Relaxed structures from a DFT study of Sc in place of Al at the 180° domain wall on (10-10) in wurtzite AlN

They can include metastable forms and reference structures, such as a clean host or a free molecule. Learned potentials proposed many of the starting structures, and made any amorphous part.

The defect with the wall at one place (Al107N108Sc), relaxed in r2SCAN+rVV10:
216
Lattice="9.8285 0 0 0 9.4973 0 -0.001 1.5844 24.7418" pbc="T T T"
N 2.664 2.287 0.957
Al 4.592 2.287 0.965
N 7.577 2.287 0.96
Al 9.505 2.286 0.968
N 2.664 5.452 0.96
Al 4.593 5.453 0.967
N 7.576 5.452 0.965
Al 9.504 5.452 0.976
N 2.664 8.618 0.957
Al 4.592 8.618 0.965
N 7.577 8.618 0.96
Al 9.506 8.619 0.969
Al 2.118 0.704 1.842
Al 7.031 0.704 1.843
Al 2.118 3.869 1.843
Al 7.03 3.869 1.845
Al 2.118 7.036 1.843
Al 7.031 7.036 1.845
N 0.222 0.704 1.856
N 5.136 0.704 1.854
N 0.222 3.868 1.858
N 5.136 3.869 1.855
N 0.222 7.037 1.858
N 5.136 7.036 1.855
N 2.674 0.704 3.675
Al 4.575 0.704 3.683
N 7.588 0.704 3.676
Al 9.489 0.704 3.684
N 2.674 3.869 3.676
Al 4.575 3.869 3.684
N 7.588 3.869 3.678
Al 9.489 3.869 3.685
N 2.674 7.036 3.676
Al 4.575 7.036 3.684
N 7.588 7.036 3.678
Al 9.489 7.036 3.685
N 0.217 2.286 4.59
Al 2.118 2.287 4.581
N 5.131 2.287 4.589
Al 7.032 2.287 4.582
N 0.217 5.452 4.588
Al 2.118 5.452 4.58
N 5.131 5.452 4.588
Al 7.032 5.452 4.582
N 0.217 8.619 4.588
Al 2.118 8.619 4.581
N 5.131 8.619 4.588
Al 7.032 8.619 4.582
N 2.679 2.287 6.41
Al 4.574 2.287 6.422
N 7.593 2.287 6.411
Al 9.489 2.287 6.422
N 2.68 5.452 6.409
Al 4.574 5.452 6.421
N 7.593 5.453 6.41
Al 9.489 5.452 6.42
N 2.68 8.62 6.409
Al 4.574 8.619 6.421
N 7.593 8.619 6.41
Al 9.489 8.619 6.42
N 0.207 0.704 7.304
Al 2.135 0.704 7.298
N 5.12 0.704 7.307
Al 7.048 0.704 7.299
N 0.207 3.87 7.304
Al 2.135 3.87 7.298
N 5.12 3.87 7.306
Al 7.048 3.87 7.299
N 0.208 7.036 7.3
Al 2.136 7.036 7.295
N 5.119 7.036 7.304
Al 7.048 7.036 7.297
Al 0.305 0.704 9.208
N 2.234 0.704 9.204
Al 5.219 0.704 9.212
N 7.147 0.704 9.205
Al 0.305 3.871 9.208
N 2.234 3.87 9.204
Al 5.22 3.87 9.212
N 7.147 3.87 9.205
Al 0.306 7.036 9.202
N 2.235 7.036 9.201
Al 5.219 7.036 9.21
N 7.146 7.036 9.201
Al 2.779 2.287 10.089
N 4.675 2.287 10.101
Al 7.693 2.287 10.088
N 9.588 2.287 10.093
Al 2.78 5.454 10.087
N 4.675 5.454 10.1
Al 7.693 5.455 10.086
N 9.589 5.457 10.09
Al 2.78 8.618 10.087
N 4.675 8.618 10.1
Al 7.693 8.617 10.086
N 9.589 8.615 10.09
Al 0.32 2.288 11.919
N 2.222 2.288 11.922
Al 5.238 2.288 11.93
N 7.139 2.288 11.924
Al 0.325 5.462 11.914
N 2.225 5.457 11.921
Al 5.236 5.455 11.928
N 7.135 5.457 11.918
Al 0.325 8.61 11.914
N 2.225 8.616 11.921
Al 5.236 8.617 11.928
N 7.135 8.615 11.918
Al 2.777 3.872 12.83
N 4.679 3.871 12.835
Al 7.691 3.877 12.826
N 9.594 3.886 12.804
Al 2.777 7.036 12.837
N 4.68 7.036 12.841
Al 7.69 7.036 12.835
N 9.595 7.036 12.836
Al 2.777 10.201 12.83
N 4.679 10.201 12.834
Al 7.691 10.195 12.826
N 9.594 10.187 12.804
Al 0.323 3.883 14.621
Al 0.323 10.189 14.621
N 2.229 3.871 14.662
Al 5.233 3.88 14.661
N 7.127 3.886 14.653
Al 0.319 7.036 14.666
N 2.22 7.036 14.667
Al 5.236 7.036 14.669
N 7.14 7.036 14.666
N 2.229 10.202 14.662
Al 5.233 10.193 14.661
N 7.127 10.186 14.653
N 9.551 2.288 15.408
Al 7.668 2.288 15.529
Al 2.801 2.288 15.575
N 4.71 2.288 15.579
N 9.599 5.449 15.585
Al 2.775 5.454 15.583
N 4.676 5.456 15.584
Al 7.692 5.455 15.582
Al 2.775 8.618 15.583
N 4.676 8.617 15.584
Al 7.692 8.618 15.582
N 9.599 8.624 15.585
Sc 0.22 2.288 17.411
N 2.308 2.288 17.413
Al 5.256 2.288 17.415
N 7.207 2.288 17.412
Al 0.325 5.482 17.426
N 2.231 5.453 17.416
Al 5.232 5.462 17.412
N 7.126 5.467 17.407
Al 0.324 8.591 17.426
N 2.231 8.619 17.416
Al 5.232 8.611 17.412
N 7.126 8.606 17.407
Al 2.803 3.875 18.335
N 4.71 3.874 18.336
Al 2.779 7.036 18.336
N 4.678 7.037 18.337
Al 7.695 7.036 18.331
N 9.596 7.037 18.339
Al 2.803 10.197 18.335
N 4.71 10.199 18.336
Al 7.669 3.912 18.358
N 9.551 4.008 18.421
N 9.551 10.065 18.421
Al 7.669 10.161 18.358
Al 0.321 3.9 20.2
N 2.229 3.875 20.164
Al 5.232 3.873 20.176
N 7.128 3.874 20.183
Al 0.315 7.037 20.174
N 2.221 7.037 20.163
Al 5.236 7.037 20.165
N 7.141 7.037 20.162
Al 0.321 10.173 20.2
N 2.229 10.198 20.164
Al 5.232 10.2 20.176
N 7.128 10.199 20.183
Al 2.778 2.288 21.074
N 4.677 2.288 21.081
Al 7.696 2.288 21.077
N 9.599 2.288 21.08
Al 2.781 5.458 21.077
N 4.68 5.458 21.082
Al 7.696 5.458 21.085
N 9.595 5.469 21.113
Al 2.781 8.615 21.077
N 4.68 8.615 21.082
Al 7.696 8.615 21.085
N 9.595 8.604 21.113
Al 0.322 2.288 22.919
N 2.217 2.288 22.903
Al 5.237 2.288 22.915
N 7.133 2.288 22.906
Al 0.325 5.46 22.933
N 2.22 5.455 22.907
Al 5.236 5.455 22.917
N 7.131 5.456 22.911
Al 0.324 8.614 22.933
N 2.22 8.618 22.907
Al 5.236 8.618 22.917
N 7.13 8.617 22.911
Al 2.764 3.87 23.794
N 4.691 3.87 23.8
Al 7.677 3.872 23.796
N 9.606 3.871 23.806
Al 2.765 7.037 23.797
N 4.691 7.037 23.804
Al 7.677 7.037 23.802
N 9.606 7.037 23.82
Al 2.764 10.203 23.794
N 4.691 10.203 23.8
Al 7.677 10.202 23.796
N 9.606 10.203 23.806

The defect with the wall at one place (Al107N108Sc), relaxed in r2SCAN+rVV10:
216
Lattice="9.8285 0 0 0 9.4973 0 -0.001 1.5844 24.7418" pbc="T T T"
N 2.677 2.286 0.946
N 7.588 2.286 0.945
Al 9.517 2.286 0.946
N 2.676 5.452 0.949
N 7.589 5.451 0.949
N 2.676 8.618 0.949
N 7.59 8.618 0.948
Al 4.604 2.286 0.954
Al 4.604 5.452 0.957
Al 9.518 5.451 0.953
Al 4.604 8.618 0.956
Al 9.518 8.618 0.953
N 0.234 0.707 1.835
Al 2.13 0.705 1.831
N 5.148 0.704 1.844
Al 7.043 0.704 1.832
N 0.234 3.865 1.835
Al 2.13 3.867 1.831
N 5.148 3.868 1.844
Al 7.043 3.868 1.832
N 0.235 7.035 1.838
Al 2.13 7.035 1.833
N 5.148 7.035 1.846
Al 7.044 7.035 1.834
N 2.688 0.707 3.663
Al 4.587 0.705 3.672
N 7.598 0.706 3.665
Al 9.498 0.712 3.658
N 2.688 3.865 3.663
Al 4.587 3.867 3.672
N 7.598 3.866 3.665
Al 9.498 3.86 3.658
N 2.684 7.035 3.668
Al 4.585 7.035 3.674
N 7.601 7.035 3.667
Al 9.503 7.035 3.664
N 0.228 5.436 4.549
N 0.228 8.633 4.549
N 0.228 2.286 4.58
Al 2.133 2.286 4.579
N 5.143 2.286 4.586
Al 7.046 2.286 4.582
Al 2.131 5.445 4.571
N 5.144 5.451 4.579
Al 7.046 5.451 4.575
Al 2.131 8.624 4.571
N 5.144 8.619 4.579
Al 7.045 8.619 4.575
N 2.683 2.286 6.41
Al 4.587 2.286 6.413
N 7.602 2.286 6.412
Al 9.504 2.286 6.411
N 2.695 5.436 6.398
Al 4.59 5.442 6.406
Al 9.5 5.439 6.365
N 7.594 5.452 6.407
N 2.695 8.634 6.398
Al 4.59 8.627 6.406
N 7.594 8.618 6.407
Al 9.5 8.63 6.365
N 0.272 7.035 7.154
N 0.224 0.699 7.33
Al 2.131 0.705 7.327
N 5.146 0.706 7.328
Al 7.048 0.704 7.327
N 0.224 3.874 7.33
Al 2.131 3.868 7.327
N 5.146 3.866 7.328
Al 7.048 3.868 7.327
Al 2.155 7.035 7.274
N 5.113 7.035 7.323
Al 7.021 7.035 7.319
N 2.696 0.717 9.151
Al 4.591 0.712 9.156
N 7.592 0.703 9.161
Al 9.498 0.732 9.171
Al 9.498 3.841 9.171
N 2.696 3.856 9.151
Al 4.591 3.861 9.156
N 7.592 3.869 9.161
N 2.616 7.035 9.157
Al 4.566 7.035 9.16
N 7.515 7.035 9.158
Sc 9.603 7.035 9.156
N 0.227 2.287 10.084
Al 2.128 2.286 10.075
N 5.144 2.286 10.081
Al 7.043 2.286 10.08
Al 2.154 5.411 10.102
N 5.112 5.449 10.081
Al 7.02 5.447 10.08
N 5.112 8.621 10.081
Al 7.02 8.623 10.08
Al 2.154 8.66 10.102
N 0.271 5.315 10.165
N 0.271 8.756 10.165
N 2.681 2.287 11.907
Al 4.586 2.287 11.91
N 7.602 2.287 11.908
Al 9.507 2.287 11.919
N 2.694 5.449 11.927
N 7.593 5.448 11.908
Al 9.501 5.423 11.945
Al 4.59 5.45 11.921
N 2.694 8.621 11.927
Al 4.59 8.62 11.921
N 7.593 8.622 11.908
Al 9.501 8.648 11.945
Al 2.126 3.865 12.829
N 5.142 3.865 12.827
Al 7.041 3.865 12.822
N 0.223 7.035 12.825
Al 2.127 7.035 12.822
N 5.146 7.035 12.826
Al 7.045 7.035 12.818
Al 2.126 10.205 12.829
N 5.142 10.205 12.827
Al 7.041 10.205 12.822
N 0.227 3.854 12.858
N 0.227 10.216 12.858
N 7.605 7.035 14.648
N 2.692 3.867 14.655
Al 4.586 3.868 14.662
N 7.602 3.868 14.652
Al 9.498 3.864 14.678
N 2.689 7.035 14.651
Al 4.585 7.035 14.659
Al 9.5 7.035 14.664
N 2.692 10.204 14.655
Al 4.586 10.202 14.661
N 7.602 10.202 14.652
Al 9.498 10.207 14.678
Al 2.145 2.287 15.546
N 5.131 2.287 15.548
Al 7.057 2.287 15.542
Al 2.145 5.452 15.541
N 5.131 5.453 15.545
Al 7.059 5.453 15.538
Al 2.145 8.619 15.54
N 5.131 8.618 15.545
Al 7.058 8.618 15.538
N 0.216 2.287 15.565
N 0.216 5.453 15.55
N 0.216 8.618 15.55
N 7.158 2.287 17.447
N 2.245 5.453 17.446
N 7.159 5.453 17.444
N 2.245 8.618 17.446
N 7.159 8.618 17.444
Al 0.319 2.287 17.462
N 2.247 2.287 17.451
Al 5.23 2.287 17.454
Al 0.317 5.453 17.455
Al 5.231 5.453 17.451
Al 0.317 8.618 17.455
Al 5.231 8.618 17.451
Al 2.792 3.871 18.331
N 4.687 3.871 18.341
Al 7.705 3.87 18.329
N 9.6 3.871 18.344
Al 2.791 7.036 18.33
N 4.687 7.036 18.34
Al 7.705 7.036 18.328
N 9.6 7.036 18.342
Al 2.792 10.2 18.331
N 4.687 10.2 18.341
Al 7.705 10.201 18.329
N 9.6 10.2 18.344
Al 0.333 3.871 20.172
N 2.235 3.87 20.164
Al 5.248 3.87 20.17
N 7.148 3.87 20.163
Al 0.333 7.036 20.17
N 2.235 7.036 20.163
Al 5.248 7.036 20.169
N 7.148 7.036 20.162
Al 0.333 10.2 20.172
N 2.235 10.201 20.164
Al 5.248 10.201 20.17
N 7.148 10.201 20.163
Al 2.791 2.287 21.068
N 4.691 2.287 21.074
Al 7.705 2.287 21.067
N 9.606 2.287 21.074
Al 2.791 5.453 21.068
N 4.691 5.453 21.075
Al 7.705 5.453 21.067
N 9.606 5.454 21.075
Al 2.791 8.618 21.069
N 4.691 8.618 21.075
Al 7.705 8.618 21.068
N 9.606 8.618 21.076
Al 0.334 2.287 22.907
N 2.229 2.287 22.897
Al 5.248 2.287 22.907
N 7.143 2.287 22.895
Al 0.334 5.454 22.907
N 2.229 5.454 22.897
Al 5.248 5.454 22.908
N 7.143 5.454 22.895
Al 0.333 8.618 22.908
N 2.229 8.619 22.898
Al 5.248 8.619 22.909
N 7.143 8.619 22.897
Al 2.775 3.87 23.784
N 4.703 3.87 23.791
Al 7.686 3.87 23.782
N 9.614 3.87 23.786
Al 2.774 7.036 23.786
N 4.702 7.036 23.793
Al 7.687 7.036 23.785
N 9.615 7.036 23.791
Al 2.774 10.202 23.785
N 4.702 10.202 23.793
Al 7.687 10.202 23.784
N 9.615 10.202 23.79

The defect with the wall at one place (Al107N108Sc), relaxed in r2SCAN+rVV10:
216
Lattice="9.8285 0 0 0 9.4973 0 -0.001 1.5844 24.7418" pbc="T T T"
N 2.665 2.287 0.949
N 7.578 2.287 0.95
N 2.665 5.454 0.949
N 7.578 5.454 0.95
Al 4.593 2.287 0.956
Al 9.506 2.287 0.955
Al 4.593 5.453 0.956
Al 9.506 5.454 0.955
N 2.665 8.619 0.95
Al 4.593 8.619 0.957
N 7.578 8.619 0.951
Al 9.507 8.618 0.957
N 0.223 0.704 1.843
Al 2.118 0.705 1.833
N 5.137 0.704 1.845
Al 7.032 0.704 1.834
N 0.223 3.87 1.839
Al 2.118 3.87 1.831
N 5.137 3.87 1.843
Al 7.032 3.87 1.832
N 0.223 7.036 1.844
Al 2.118 7.036 1.833
N 5.137 7.036 1.845
Al 7.032 7.036 1.835
N 2.675 0.705 3.666
Al 4.576 0.705 3.674
N 7.589 0.705 3.668
Al 9.491 0.705 3.672
N 2.676 3.87 3.663
Al 4.576 3.87 3.672
N 7.589 3.87 3.664
Al 9.49 3.87 3.666
N 2.675 7.035 3.667
Al 4.576 7.036 3.674
N 7.589 7.036 3.668
Al 9.491 7.035 3.672
N 0.218 2.292 4.571
Al 2.119 2.29 4.57
N 5.132 2.288 4.579
Al 7.033 2.289 4.571
N 0.218 5.449 4.571
Al 2.119 5.451 4.57
N 5.132 5.452 4.579
Al 7.033 5.452 4.571
N 0.216 8.619 4.575
Al 2.117 8.619 4.57
N 5.134 8.619 4.579
Al 7.035 8.619 4.574
N 2.683 2.294 6.399
Al 4.576 2.292 6.412
N 7.593 2.289 6.4
Al 9.49 2.293 6.401
N 2.683 5.447 6.399
Al 4.576 5.449 6.412
Al 9.49 5.447 6.401
N 7.593 5.451 6.4
N 2.683 8.619 6.397
Al 4.575 8.619 6.41
N 7.594 8.619 6.409
Al 9.493 8.619 6.411
N 0.221 0.718 7.267
Al 2.146 0.708 7.281
N 5.114 0.706 7.296
Al 7.043 0.709 7.289
N 0.204 3.87 7.3
Al 2.133 3.87 7.294
N 5.123 3.87 7.304
Al 7.051 3.87 7.296
N 0.221 7.023 7.267
Al 2.146 7.033 7.281
N 5.114 7.035 7.296
Al 7.043 7.031 7.289
Al 0.304 0.719 9.16
N 2.238 0.705 9.194
Al 5.212 0.715 9.204
N 7.13 0.722 9.194
Al 0.3 3.87 9.208
N 2.227 3.87 9.203
Al 5.219 3.871 9.211
N 7.149 3.87 9.204
Al 0.304 7.022 9.16
N 2.238 7.036 9.194
Al 5.212 7.027 9.204
N 7.129 7.019 9.194
N 9.54 8.619 9.919
Al 7.667 8.619 10.037
Al 2.773 2.288 10.091
N 4.668 2.291 10.104
Al 7.69 2.289 10.094
N 9.591 2.282 10.105
N 4.668 5.45 10.104
Al 2.773 5.453 10.091
Al 7.69 5.452 10.094
N 9.591 5.459 10.105
Al 2.798 8.619 10.082
N 4.699 8.619 10.099
Al 0.325 2.315 11.947
N 2.228 2.287 11.931
Al 5.231 2.296 11.933
N 7.123 2.301 11.925
Al 0.324 5.426 11.947
Al 5.231 5.445 11.933
N 7.123 5.44 11.925
N 2.228 5.454 11.931
Sc 0.217 8.619 11.927
N 2.303 8.619 11.928
Al 5.256 8.619 11.935
N 7.204 8.619 11.929
Al 7.691 3.871 12.847
N 9.549 0.84 12.937
Al 2.775 3.871 12.851
N 4.675 3.871 12.854
N 9.593 3.87 12.855
N 9.549 6.9 12.937
Al 2.798 7.032 12.85
N 4.706 7.033 12.852
Al 7.665 6.995 12.874
Al 2.798 10.206 12.85
N 4.707 10.205 12.852
Al 7.665 10.243 12.874
Al 0.314 3.871 14.69
N 2.218 3.871 14.68
Al 5.235 3.871 14.681
N 7.139 3.871 14.68
Al 0.321 7.008 14.716
N 2.227 7.033 14.68
Al 5.23 7.035 14.692
N 7.125 7.034 14.699
Al 0.32 10.231 14.715
N 2.227 10.206 14.68
Al 5.23 10.204 14.692
N 7.126 10.205 14.699
Al 2.776 2.292 15.599
N 4.677 2.292 15.598
Al 7.691 2.292 15.606
N 9.592 2.303 15.629
Al 2.776 5.449 15.599
N 4.677 5.45 15.598
Al 7.691 5.45 15.606
N 9.593 5.439 15.629
Al 2.773 8.62 15.595
N 4.674 8.619 15.597
Al 7.691 8.62 15.599
N 9.597 8.619 15.597
Al 0.321 2.294 17.442
N 2.224 2.289 17.427
Al 5.232 2.289 17.427
N 7.134 2.29 17.43
Al 0.321 5.448 17.442
N 2.224 5.453 17.427
Al 5.232 5.453 17.427
N 7.133 5.452 17.43
Al 0.318 8.62 17.429
N 2.22 8.62 17.423
Al 5.233 8.62 17.424
N 7.137 8.62 17.426
Al 2.779 3.871 18.34
N 4.679 3.871 18.34
Al 7.69 3.871 18.343
Al 2.777 7.037 18.336
N 4.679 7.037 18.336
Al 7.69 7.036 18.338
N 9.593 7.037 18.342
Al 2.777 10.202 18.336
N 4.679 10.202 18.336
Al 7.69 10.203 18.338
N 9.593 10.202 18.341
N 9.592 3.871 18.355
Al 0.319 3.871 20.175
N 2.223 3.871 20.167
Al 5.233 3.871 20.167
N 7.135 3.871 20.168
Al 0.319 7.038 20.168
N 2.222 7.037 20.163
Al 5.233 7.037 20.165
N 7.136 7.037 20.164
Al 0.319 10.202 20.168
N 2.222 10.203 20.163
Al 5.233 10.203 20.165
N 7.136 10.203 20.164
Al 2.78 2.288 21.071
N 4.679 2.288 21.076
Al 7.693 2.288 21.072
N 9.594 2.287 21.08
Al 2.78 5.455 21.071
N 4.679 5.455 21.076
Al 7.693 5.455 21.072
N 9.594 5.456 21.08
Al 2.78 8.62 21.07
N 4.68 8.62 21.075
Al 7.693 8.62 21.071
N 9.594 8.62 21.078
Al 0.322 2.288 22.91
N 2.217 2.288 22.899
Al 5.236 2.288 22.909
N 7.131 2.288 22.899
Al 0.322 5.455 22.91
N 2.218 5.455 22.899
Al 5.236 5.455 22.908
N 7.131 5.455 22.899
Al 0.322 8.62 22.909
N 2.217 8.62 22.898
Al 5.236 8.62 22.908
N 7.131 8.62 22.898
Al 2.763 3.871 23.786
N 4.691 3.871 23.793
Al 7.676 3.871 23.786
N 9.604 3.871 23.793
Al 2.763 7.038 23.786
N 4.691 7.038 23.793
Al 7.676 7.038 23.787
N 9.604 7.038 23.793
Al 2.763 10.203 23.787
N 4.691 10.203 23.793
Al 7.676 10.203 23.787
N 9.604 10.202 23.794

The defect with the wall at one place (Al107N108Sc), relaxed in r2SCAN+rVV10:
216
Lattice="9.8285 0 0 0 9.4973 0 -0.001 1.5844 24.7418" pbc="T T T"
N 2.666 2.287 0.949
N 7.579 2.287 0.95
N 2.666 5.453 0.95
N 7.579 5.453 0.95
Al 4.593 2.287 0.956
Al 9.507 2.286 0.954
Al 4.593 5.453 0.956
Al 9.507 5.453 0.954
N 2.665 8.618 0.95
Al 4.593 8.618 0.957
N 7.579 8.618 0.951
Al 9.507 8.618 0.956
N 0.224 0.704 1.842
Al 2.12 0.704 1.834
N 5.138 0.704 1.846
Al 7.034 0.704 1.835
N 0.225 3.87 1.838
Al 2.12 3.87 1.832
N 5.138 3.87 1.844
Al 7.033 3.87 1.833
N 0.224 7.035 1.843
Al 2.12 7.035 1.835
N 5.138 7.036 1.846
Al 7.034 7.036 1.835
N 2.677 0.704 3.667
Al 4.577 0.704 3.674
N 7.591 0.704 3.668
Al 9.492 0.705 3.669
N 2.679 3.87 3.664
Al 4.577 3.87 3.672
N 7.59 3.87 3.664
Al 9.491 3.87 3.662
N 2.677 7.035 3.667
Al 4.577 7.036 3.674
N 7.591 7.035 3.668
Al 9.492 7.035 3.67
N 0.221 2.292 4.568
Al 2.125 2.289 4.575
N 5.134 2.287 4.58
Al 7.037 2.288 4.575
N 0.221 5.448 4.568
Al 2.125 5.451 4.575
N 5.134 5.452 4.58
Al 7.036 5.451 4.575
N 0.221 8.619 4.572
Al 2.124 8.619 4.575
N 5.135 8.618 4.581
Al 7.039 8.619 4.577
N 2.681 2.291 6.403
Al 4.583 2.288 6.41
N 7.591 2.291 6.403
Al 9.494 2.297 6.391
N 2.681 5.449 6.403
N 7.591 5.449 6.403
Al 9.494 5.443 6.391
Al 4.583 5.451 6.41
N 2.679 8.619 6.404
Al 4.581 8.619 6.41
N 7.595 8.619 6.407
Al 9.5 8.619 6.398
N 0.225 0.722 7.281
Al 2.125 0.708 7.307
N 5.136 0.704 7.321
Al 7.035 0.707 7.309
N 0.219 3.87 7.319
Al 2.121 3.87 7.314
N 5.136 3.87 7.324
Al 7.036 3.87 7.317
N 0.225 7.018 7.281
Al 2.125 7.032 7.307
N 5.136 7.036 7.321
Al 7.035 7.033 7.309
N 2.694 0.709 9.137
N 7.599 0.714 9.138
Al 9.496 0.725 9.099
N 2.679 3.87 9.146
N 7.598 3.87 9.149
N 2.695 7.031 9.137
N 7.598 7.026 9.138
Al 9.496 7.015 9.099
Al 4.587 0.705 9.158
Al 4.574 3.87 9.155
Al 9.495 3.87 9.157
Al 4.587 7.035 9.158
N 0.231 8.618 9.868
N 0.213 2.283 10.047
Al 2.143 2.284 10.038
N 5.118 2.289 10.046
Al 7.047 2.29 10.042
Al 7.047 5.45 10.042
N 0.212 5.457 10.047
Al 2.143 5.456 10.039
N 5.119 5.451 10.046
Al 2.139 8.618 10.009
Al 7.074 8.619 10.023
N 5.154 8.619 10.054
N 2.244 2.289 11.947
N 7.126 2.302 11.949
N 7.126 5.439 11.949
N 2.244 5.452 11.947
Sc 0.116 8.619 11.927
N 2.261 8.619 11.917
Al 0.314 2.318 11.967
Al 5.207 2.294 11.954
Al 0.314 5.423 11.967
Al 5.207 5.447 11.954
Al 5.244 8.619 11.957
N 7.245 8.619 11.953
Al 2.778 3.87 12.847
Al 7.692 3.87 12.844
Al 2.78 7.044 12.831
Al 2.78 10.194 12.831
N 9.542 0.853 12.946
N 4.668 3.87 12.857
N 9.587 3.87 12.857
N 9.542 6.887 12.946
N 4.691 7.041 12.852
Al 7.665 6.981 12.883
N 4.691 10.197 12.852
Al 7.665 10.257 12.883
Al 0.312 3.87 14.694
N 2.214 3.871 14.679
Al 5.234 3.87 14.686
N 7.137 3.87 14.681
Al 0.321 7.007 14.719
N 2.225 7.034 14.676
Al 5.221 7.035 14.695
N 7.116 7.032 14.704
Al 0.321 10.232 14.719
N 2.225 10.204 14.676
Al 5.221 10.203 14.695
N 7.116 10.206 14.704
Al 2.771 2.291 15.594
N 4.673 2.292 15.598
Al 7.687 2.292 15.608
N 9.589 2.303 15.631
Al 2.771 5.45 15.594
N 4.673 5.449 15.598
Al 7.687 5.449 15.608
N 9.589 5.438 15.631
Al 2.767 8.619 15.593
N 4.668 8.619 15.599
Al 7.685 8.619 15.599
N 9.591 8.619 15.595
Al 0.318 2.294 17.444
N 2.221 2.289 17.426
Al 5.228 2.289 17.427
N 7.13 2.29 17.432
Al 0.318 5.447 17.444
N 2.221 5.453 17.426
Al 5.228 5.452 17.427
N 7.13 5.451 17.432
Al 0.314 8.619 17.429
N 2.216 8.619 17.422
Al 5.23 8.619 17.426
N 7.133 8.62 17.427
Al 2.776 3.871 18.339
N 4.676 3.871 18.34
Al 7.687 3.871 18.345
Al 2.774 7.037 18.335
N 4.676 7.037 18.337
Al 7.687 7.036 18.339
N 9.59 7.037 18.342
Al 2.774 10.202 18.335
N 4.676 10.202 18.337
Al 7.687 10.203 18.339
N 9.59 10.202 18.342
N 9.59 3.871 18.356
Al 0.318 3.871 20.176
N 2.221 3.871 20.166
Al 5.23 3.871 20.167
N 7.133 3.871 20.169
Al 0.317 7.038 20.168
N 2.22 7.037 20.163
Al 5.231 7.037 20.165
N 7.134 7.037 20.165
Al 0.317 10.202 20.168
N 2.22 10.202 20.163
Al 5.231 10.203 20.165
N 7.134 10.203 20.165
Al 2.778 2.287 21.071
N 4.678 2.287 21.076
Al 7.692 2.287 21.073
N 9.592 2.286 21.08
Al 2.778 5.455 21.071
N 4.678 5.455 21.076
Al 7.692 5.455 21.073
N 9.592 5.456 21.08
Al 2.778 8.62 21.07
N 4.678 8.62 21.075
Al 7.692 8.62 21.071
N 9.592 8.62 21.078
Al 0.321 2.287 22.91
N 2.217 2.288 22.899
Al 5.235 2.288 22.909
N 7.13 2.288 22.9
Al 0.321 5.455 22.91
N 2.217 5.454 22.899
Al 5.235 5.454 22.909
N 7.13 5.454 22.9
Al 0.321 8.62 22.909
N 2.217 8.62 22.898
Al 5.235 8.62 22.908
N 7.13 8.62 22.899
Al 2.763 3.871 23.787
N 4.69 3.871 23.793
Al 7.676 3.871 23.787
N 9.604 3.871 23.792
Al 2.763 7.037 23.787
N 4.69 7.037 23.793
Al 7.676 7.037 23.787
N 9.604 7.038 23.793
Al 2.763 10.202 23.787
N 4.69 10.202 23.794
Al 7.676 10.202 23.788
N 9.604 10.202 23.794
